Relaxed crystal structures

Y2V2O7 (P-1), relaxed in r2SCAN+U:
{"group": "P-1", "cell": {"a": 5.786, "b": 7.26, "c": 8.159, "alpha": 82.98, "beta": 81.17, "gamma": 71.28}, "sites": [["Y", "2i", 0.1805, 0.3526, 0.3456], ["Y", "2i", 0.2015, 0.8407, 0.8438], ["V", "2i", 0.2325, 0.8354, 0.4417], ["V", "2i", 0.2866, 0.3072, 0.8994], ["O", "2i", 0.0522, 0.0851, 0.3514], ["O", "2i", 0.0948, 0.6436, 0.4253], ["O", "2i", 0.1119, 0.1435, 0.9348], ["O", "2i", 0.1258, 0.5468, 0.835], ["O", "2i", 0.4163, 0.3035, 0.08], ["O", "2i", 0.4439, 0.7974, 0.6032], ["O", "2i", 0.483, 0.7786, 0.2489]]}

IrVO5 (Pnma), relaxed in r2SCAN+U:
{"group": "Pnma", "cell": {"a": 7.216, "b": 6.666, "c": 7.806}, "sites": [["Ir", "4c", 0.1239, 0.25, 0.2515], ["V", "4c", 0.8746, 0.25, 0.8744], ["O", "4c", 0.6846, 0.25, 0.003], ["O", "4c", 0.0643, 0.25, 1.0057], ["O", "4c", 0.3734, 0.25, 0.2052], ["O", "8d", 0.8758, 0.4569, 0.7429]]}
